Relaxed surfaces of V2SnBr6 (P-31c)

Miller indices refer to the conventional cell with roughly a = 6.9 Å, c = 12.6 Å. A slab's termination, or an adsorbate's site, needn't be the most stable one. Unless it was free, the lattice is the bulk crystal's, which may come from another functional.

A (21-32) slab (120 Br, 20 Sn and 40 V atoms), relaxed in r2SCAN+rVV10:
180
Lattice="14.3414 0 0 -6.5713 16.9397 0 0 0 39.5942" pbc="T T F"
Br -1.113 13.467 8.028
Br 0.567 16.601 7.961
Sn 1.491 13.814 8.638
Br -0.426 7.88 9.424
V -1.293 15.637 9.494
Br 1.683 10.946 9.812
Br 3.656 16.283 9.761
Br 12.42 2.534 9.896
Br 8.69 2.637 9.967
Br 10.584 6.215 10.114
V 7.88 0.179 10.435
Br -2.229 10.86 10.389
Sn 1.76 6.21 10.606
V -2.617 8.4 10.577
Br -3.469 14.913 10.608
Br 5.367 0.967 10.782
Br 0.506 14.648 11.038
V 10.593 1.385 11.316
V -0.099 9.717 11.316
Br 5.13 10.025 11.438
Br 1.349 1.834 11.523
Sn 8.826 4.87 11.925
Br 3.714 4.637 12.029
Br 7.435 13.088 12.018
Br 3.69 13.219 12.068
V 2.818 10.773 12.204
V 13.296 2.554 12.276
Br -0.106 5.083 12.254
Br 1.881 8.248 12.423
Br 12.527 0.077 12.524
Sn -3.285 16.759 12.694
Br 8.637 0.487 12.89
Br -1.734 8.308 12.91
Br 10.866 3.389 13.108
Br 0.429 11.578 13.066
V 5.581 11.819 13.267
V 1.755 3.562 13.462
Br -3.645 12.298 13.641
Br 6.853 3.638 13.894
Br -1.307 15.078 14.129
Sn 3.99 15.431 14.082
Br 9.185 6.792 14.158
Br 5.498 7.006 14.246
Br 7.542 10.421 14.401
V 8.28 12.963 14.425
Br -5.23 15.468 14.463
V 4.506 4.595 14.557
Br 3.605 10.701 14.705
Br 3.534 2.196 14.767
Br -0.192 2.404 14.775
Sn -1.635 10.586 14.931
Br 2.136 5.517 15.192
Br 5.887 13.557 15.305
V 7.291 5.604 15.581
V -3.284 14.058 15.56
Br -1.916 5.962 15.827
Br 1.902 14.265 15.878
Br 10.732 0.522 16.232
Sn 5.633 9.207 16.218
Br 0.375 8.832 16.265
Br 7.017 0.628 16.352
V 10.039 6.655 16.647
V -0.471 15.136 16.604
Br 9.229 4.171 16.666
Br -3.541 9.157 16.653
Br -1.424 12.709 16.901
Br 9.197 12.773 16.913
Br 5.307 4.632 17.03
Sn 0.156 4.247 17.062
Br -2.847 16.016 17.278
Br 7.676 7.396 17.465
V 2.307 16.198 17.63
V -1.559 7.772 17.717
Br 7.453 16.58 17.828
Br 3.566 7.989 18.085
Br 2.06 2.389 18.356
Sn 7.229 2.792 18.369
Br 5.836 11.204 18.461
Br 2.142 11.308 18.487
V 11.654 0.329 18.686
Br 12.476 2.823 18.686
V 1.204 8.876 18.748
Br 4.271 14.781 18.682
Br 0.289 6.441 19.043
Br 10.937 6.474 19.097
Sn -4.885 14.791 19.074
Br 0.36 15.159 19.08
Br -1.176 9.752 19.418
Br 9.283 1.021 19.558
V 0.071 1.387 19.781
V 3.969 9.933 19.814
Br 9.098 10.298 20.038
Br 5.217 1.568 20.176
Br 7.445 4.846 20.497
Br -2.892 13.101 20.514
Sn 2.354 13.469 20.52
Br 3.752 4.879 20.551
V 2.837 2.444 20.846
Br 5.906 8.497 20.909
V 6.728 10.991 20.91
Br 7.539 13.478 20.913
Br 1.899 0.012 21.108
Br 12.546 0.116 21.134
Sn -3.187 8.527 21.225
Br 1.981 8.931 21.238
Br 0.475 3.331 21.509
Br 4.357 11.68 21.767
V 5.6 3.548 21.877
V 9.504 12.062 21.965
Br 10.706 3.923 22.129
Br 0.316 12.244 22.317
Sn 3.884 7.073 22.532
Br -1.266 6.686 22.564
Br 2.614 15.486 22.683
Br -1.107 15.551 22.694
Br 7.582 2.162 22.942
V 8.344 4.665 22.947
Br 9.154 7.149 22.928
V -2.06 13.124 22.99
Br -2.977 10.692 23.242
Br 3.666 2.488 23.33
Sn 12.749 2.112 23.377
Br 7.65 10.799 23.363
Br -4.433 13.995 23.716
Br 5.957 5.359 23.766
V 11.092 5.715 24.013
V 0.753 14.202 24.035
Br 5.924 14.701 24.29
Br 1.906 5.801 24.403
Sn 5.676 0.735 24.664
Br 4.233 8.915 24.818
Br 0.507 9.122 24.825
Br 0.435 0.617 24.89
V -0.464 6.724 25.036
Br 2.698 12.791 25.132
Br 10.841 0.898 25.194
V 3.531 15.295 25.17
Br -1.457 4.314 25.349
Br 9.197 4.526 25.436
Sn 7.821 12.829 25.515
Br -1.225 13.182 25.465
Br -2.812 7.682 25.698
Br 1.115 15.962 25.954
V 2.287 7.758 26.131
V 6.23 16.439 26.33
Br 7.517 7.931 26.483
Br -2.961 16.682 26.53
Br 5.773 3.013 26.684
Br 9.745 10.832 26.705
Sn 0.752 11.5 26.9
Br 5.855 11.243 27.07
Br 2.158 3.072 27.172
Br 4.147 6.236 27.341
V 5.085 8.766 27.318
V 1.222 0.548 27.391
Br 8.122 15.04 27.531
Br 0.327 6.683 27.564
Br 4.376 15.169 27.577
Sn 9.556 6.451 27.666
Br 2.691 9.486 28.07
Br 13.251 1.294 28.157
V 4.139 1.605 28.278
V 7.789 9.934 28.278
Br -3.037 13.61 28.554
Br -1.328 10.351 28.813
V 6.656 2.92 29.017
Sn 2.281 5.11 28.99
Br 0.935 13.347 28.985
Br 6.266 0.46 29.204
V -3.84 11.14 29.16
Br 7.796 5.105 29.476
Br 9.691 8.681 29.627
Br 5.961 8.786 29.697
Br 2.356 0.379 29.784
Br 8.153 11.974 29.833
V -1.24 12.621 30.099
Br 4.467 3.441 30.171
Sn -4.024 14.455 30.948
Br -3.098 11.658 31.633
Br -1.421 14.793 31.564

A (20-21) slab (96 Br, 16 Sn and 32 V atoms), relaxed in r2SCAN+rVV10:
144
Lattice="13.7351 0 0 3.4278 25.8772 0 0 0 28.8283" pbc="T T F"
Br 4.186 24.765 7.335
Br 12.45 2.243 8
Br 5.505 2.236 8.103
Br 0.854 5.311 8.629
Br 7.687 5.282 8.667
Br 14.735 24.666 8.926
Sn 3.374 6.813 8.992
Sn 10.234 6.803 8.994
V 16.805 23.237 8.954
Br 7.915 24.685 9.139
V 13.495 0.28 9.32
Br 1.903 1.839 9.404
Br 12.673 8.335 9.399
Br 5.818 8.36 9.402
V 6.525 0.364 9.539
Br 8.709 1.818 9.488
Br 15.856 21.062 9.846
V 13.577 3.326 10.028
Br 14.76 11.314 10.029
V 6.662 3.334 10.102
Br 7.895 11.352 10.078
Br 11.44 4.94 10.607
Br 4.556 4.961 10.651
Br 12.609 14.507 10.676
Br 11.177 24.25 10.684
Br 5.769 14.525 10.839
V 6.796 6.406 10.878
V 13.678 6.384 10.861
Br 4.16 24.201 10.979
Sn 3.191 0.009 11.228
Br 2.167 7.826 11.231
Br 9.031 7.826 11.234
Br 14.498 17.75 11.239
Sn 13.402 25.788 11.328
Br 7.777 17.651 11.4
Br 12.68 1.45 11.541
V 6.876 9.519 11.515
V 13.745 9.504 11.502
Sn 3.313 19.141 11.576
Br 5.738 1.487 11.718
Br 11.608 11.014 11.7
Sn 10.236 19.145 11.69
Br 4.743 11.033 11.76
V 13.728 12.596 12.019
Br 1.043 4.393 12.122
V 6.88 12.578 12.115
Br 7.889 4.416 12.155
Br 2.088 14.211 12.185
Br 8.989 14.178 12.302
Br 5.793 20.746 12.272
Br 12.612 20.813 12.27
V 13.693 15.662 12.668
Br 5.773 7.604 12.949
V 6.847 15.627 12.87
Br 12.685 7.561 12.962
Br 14.743 23.719 13.062
Br 7.897 23.775 13.094
Br 11.489 17.268 13.252
Br 4.773 17.163 13.445
V 13.682 18.752 13.545
Br 14.715 10.652 13.616
V 6.85 18.711 13.631
Br 7.87 10.595 13.652
Br 9.051 20.222 13.95
Br 15.878 20.222 13.891
Br 9.031 0.919 13.964
Sn 10.317 12.221 13.979
Sn 3.424 12.307 13.993
Br 2.287 0.919 14.132
Br 12.826 13.777 14.25
Br 11.154 4.005 14.434
Br 6.011 13.689 14.395
V 6.867 21.799 14.407
V 13.726 21.772 14.422
Br 4.339 3.916 14.579
Br 14.878 16.775 14.696
Sn 13.74 5.387 14.837
Sn 6.848 5.472 14.851
Br 8.134 16.775 14.864
Br 4.714 23.349 14.937
Br 11.542 23.349 14.878
Br 2.449 7.041 15.213
Br 9.295 7.099 15.179
V 13.743 24.859 15.198
V 6.911 24.818 15.284
Br 12.391 0.531 15.383
Br 5.675 0.425 15.577
Br 12.695 19.796 15.734
Br 5.849 19.852 15.766
Br 4.479 10.132 15.867
Br 11.392 10.09 15.881
V 10.318 2.067 15.959
V 3.472 2.031 16.16
Br 8.176 3.516 16.528
Br 1.341 3.483 16.644
Br 7.981 22.758 16.558
Br 14.799 22.825 16.557
V 10.285 5.116 16.715
Br 2.386 13.3 16.707
Br 9.275 13.278 16.674
V 3.437 5.097 16.81
Br 5.557 6.679 17.13
Br 12.422 6.661 17.069
Br 11.426 16.207 17.11
Sn 10.356 24.426 17.138
V 3.419 8.189 17.327
V 10.289 8.174 17.315
Br 4.484 16.243 17.288
Sn 3.544 24.43 17.252
Br 9.388 0.042 17.429
Sn 7.19 17.783 17.501
Br 8.134 9.868 17.596
Br 14.998 9.868 17.599
Sn 13.973 17.684 17.601
Br 6.095 25.821 17.589
Br 2.697 19.369 17.849
Br 11.396 3.168 17.99
V 3.487 11.31 17.969
V 10.368 11.288 17.952
Br 9.414 19.322 18.145
Br 4.556 3.186 18.152
Br 12.609 12.733 18.179
Br 5.725 12.754 18.223
V 10.502 14.36 18.727
Br 9.27 6.342 18.752
Br 2.405 6.379 18.8
V 3.587 14.368 18.801
Br 4.735 22.51 18.983
Br 8.455 15.876 19.341
V 10.639 17.33 19.29
Br 11.346 9.334 19.428
Br 4.492 9.359 19.43
Br 15.261 15.855 19.425
V 3.669 17.414 19.509
Br 12.677 18.887 19.689
Sn 6.93 10.891 19.836
Sn 13.791 10.881 19.838
Br 5.857 18.906 19.903
V 3.787 20.333 19.874
Br 2.576 12.382 20.201
Br 9.477 12.413 20.163
Br 11.659 15.459 20.726
Br 4.715 15.451 20.829
Br 2.671 18.806 21.493

A (10-11) slab (48 Br, 8 Sn and 16 V atoms), relaxed in r2SCAN+rVV10 with the first 28 atoms held:
72
Lattice="13.7351 0 0 3.4307 13.925 0 0 0 25.7931" pbc="T T F"
V 6.864 3.465 10.871
V 13.732 3.465 10.871
Br 8.036 8.464 11.298
Br 14.904 8.464 11.298
Br 2.098 4.846 11.677
Br 8.966 4.846 11.677
Br 1.168 1.277 11.774
Br 8.036 1.277 11.774
V 6.865 6.311 12.216
V 13.732 6.311 12.216
Br 5.694 11.345 12.659
Br 12.562 11.345 12.659
Br 4.764 7.776 12.756
Br 11.632 7.776 12.756
Br 5.694 4.158 13.134
Br 12.561 4.158 13.134
V 6.866 9.157 13.562
V 13.733 9.157 13.562
Br 4.362 0.292 13.861
Br 11.229 0.292 13.861
Br 8.966 10.66 14.118
Br 15.833 10.66 14.118
Sn 6.867 1.772 14.458
Sn 13.735 1.772 14.458
Br 7.796 6.909 14.588
Br 14.663 6.909 14.588
V 6.863 12.005 14.906
V 13.731 12.005 14.906
Br 5.685 0.07 7.275
Br 12.553 0.07 7.275
Br 8.073 10.423 7.362
Br 14.941 10.423 7.362
V 3.218 11.804 8.223
V 10.086 11.804 8.223
Br 0.976 2.862 8.512
Br 7.843 2.862 8.512
Br 5.43 13.21 8.576
Br 12.298 13.21 8.576
Br 4.421 9.555 8.759
Br 11.288 9.555 8.759
Sn 3.36 4.36 9.223
Sn 10.227 4.36 9.223
V 6.823 0.62 9.49
V 13.691 0.62 9.49
Sn 6.689 10.822 9.731
Sn 13.556 10.822 9.731
Br 5.91 5.717 9.863
Br 12.777 5.717 9.863
Br 4.626 2.156 10.28
Br 11.494 2.156 10.28
Br 9.311 12.421 10.591
Br 16.179 12.421 10.591
Br 2.555 3.247 15.014
Br 9.423 3.247 15.014
Sn 3.528 8.288 15.297
Sn 10.395 8.288 15.297
Br 4.741 13.43 15.684
Br 11.608 13.43 15.684
Br 5.932 9.763 15.958
Br 12.8 9.763 15.958
V 3.432 0.977 16.26
V 10.3 0.977 16.26
Br 4.581 6.062 16.831
Br 11.449 6.062 16.831
Br 5.616 2.328 17.063
Br 12.483 2.328 17.063
V 3.569 3.779 17.233
V 10.437 3.779 17.233
Br 7.857 12.719 17.17
Br 14.725 12.719 17.17
Br 2.361 1.954 18.438
Br 9.228 1.954 18.438

A (2-1-13) slab (96 Br, 16 Sn and 32 V atoms), relaxed in r2SCAN+rVV10 with the first 66 atoms held:
144
Lattice="11.895 0 0 0 32.5323 0 0 0 26.7881" pbc="T T F"
Br 1.888 1.141 11.268
Br 7.836 17.407 11.268
Br 10.144 0.987 11.452
Br 5.808 5.04 11.533
Br 4.196 17.253 11.452
Br 11.755 21.306 11.533
Br 5.808 0.887 11.579
Sn 7.932 2.963 11.556
V 11.893 2.963 11.556
Br 11.755 17.153 11.579
Sn 1.984 19.229 11.556
V 5.946 19.229 11.556
Br 10.144 4.939 11.66
Br 4.196 21.205 11.66
Br 1.888 4.785 11.844
Br 7.836 21.052 11.844
V 0 14.619 12.22
V 5.948 30.886 12.22
Br 4.06 8.187 12.597
Br 10.007 24.453 12.597
Br 7.699 8.034 12.781
Br 1.751 24.3 12.781
Br 0.14 7.933 12.908
V 5.949 10.01 12.885
Sn 9.911 10.01 12.885
Br 0.14 12.086 12.862
Br 6.087 24.199 12.908
V 0.002 26.276 12.885
Sn 3.963 26.276 12.885
Br 6.087 28.352 12.862
Br 7.699 11.986 12.989
Br 1.751 28.252 12.989
Br 4.06 11.832 13.173
Br 10.007 28.098 13.173
V 0 5.4 13.55
V 5.948 21.666 13.55
Br 1.888 15.234 13.926
Br 7.836 31.5 13.926
Br 10.144 15.08 14.11
Br 4.196 31.346 14.11
Sn 1.984 0.79 14.214
V 5.946 0.79 14.214
Br 11.755 2.866 14.191
Br 5.808 14.98 14.237
Sn 7.932 17.056 14.214
V 11.893 17.056 14.214
Br 5.808 19.132 14.191
Br 11.755 31.246 14.237
Br 4.196 2.766 14.318
Br 10.144 19.032 14.318
Br 7.836 2.612 14.502
Br 1.888 18.878 14.502
V 5.948 12.446 14.879
V 0 28.712 14.879
Br 10.007 6.014 15.255
Br 4.06 22.28 15.255
Br 1.751 5.86 15.439
Br 7.699 22.126 15.439
V 0.002 7.836 15.543
Sn 3.963 7.836 15.543
Br 6.087 9.913 15.521
V 5.949 24.102 15.543
Sn 9.911 24.102 15.543
Br 0.14 26.179 15.521
Br 6.087 5.76 15.566
Br 0.14 22.026 15.566
Br 6.492 24.002 7.084
Br 10.565 28.614 7.348
Br 2.329 29.093 7.277
Br 6.111 28.501 7.575
Br 1.898 0.113 7.73
V 0.233 30.623 7.746
Sn 4.207 30.879 7.849
Br 10.216 32.304 7.788
V 6.048 26.051 8.298
Br 9.75 19.889 8.541
Br 3.747 3.563 8.645
Br 5.705 14.703 8.598
Br 7.465 3.167 8.736
Br 1.582 19.493 8.767
Br 11.786 3.043 8.935
Br 5.844 19.307 8.911
V 5.849 5.153 9.004
Br 4.117 7.138 8.999
V 11.817 21.449 8.999
Br 10.099 23.461 9
Sn 1.819 5.332 9.112
Br 7.68 6.925 9.056
Sn 7.8 21.677 9.067
Br 1.761 23.231 9.066
V 0.014 0.492 9.578
V 5.951 16.866 9.662
Br 2.109 10.612 9.873
Br 4.106 26.55 9.856
Br 10.28 10.252 10.142
Br 7.756 26.453 10.113
Sn 10.041 28.524 10.098
V 5.979 28.395 10.221
Br 6.063 10.124 10.255
V 0.077 12.217 10.332
Br 1.802 14.211 10.329
Br 0.149 26.405 10.259
Br 7.619 30.443 10.286
Br 0.309 30.494 10.311
Sn 4.119 12.369 10.375
Br 10.145 14.002 10.427
Br 4.014 30.206 10.512
V 5.957 7.576 10.866
V 0.04 23.834 10.869
Br 7.762 26.142 15.371
Br 1.728 9.861 15.656
Br 4 25.936 15.775
Br 10.023 9.65 16.029
V 0.013 19.557 15.98
V 5.923 3.227 16.237
Br 7.664 13.057 16.699
Sn 1.83 14.587 16.73
Br 10.05 29.193 16.705
Br 1.733 29.311 16.672
Br 5.771 0.669 16.824
Br 10.071 0.657 16.821
Br 4.097 12.839 16.761
V 5.84 14.838 16.774
Sn 7.867 31.081 16.769
Br 11.791 17.153 16.88
V 11.852 31.166 16.891
Br 7.513 16.794 16.995
Br 5.781 29.128 16.956
V 6.024 26.629 17.102
Br 1.825 0.517 17.179
Br 3.785 16.391 17.272
V 0.08 10.144 17.546
Br 4.17 3.854 18.012
Br 7.721 3.58 18.137
Sn 10.039 5.299 18.066
V 6.029 5.613 18.109
Br 6.184 24.347 18.134
Br 0.182 7.682 18.19
Br 4.397 7.591 18.341
Br 8.113 7.12 18.646
Br 0.539 12.305 18.603
V 11.723 1.022 18.7
Br 11.661 31.177 19.473
Br 11.229 3.071 19.969
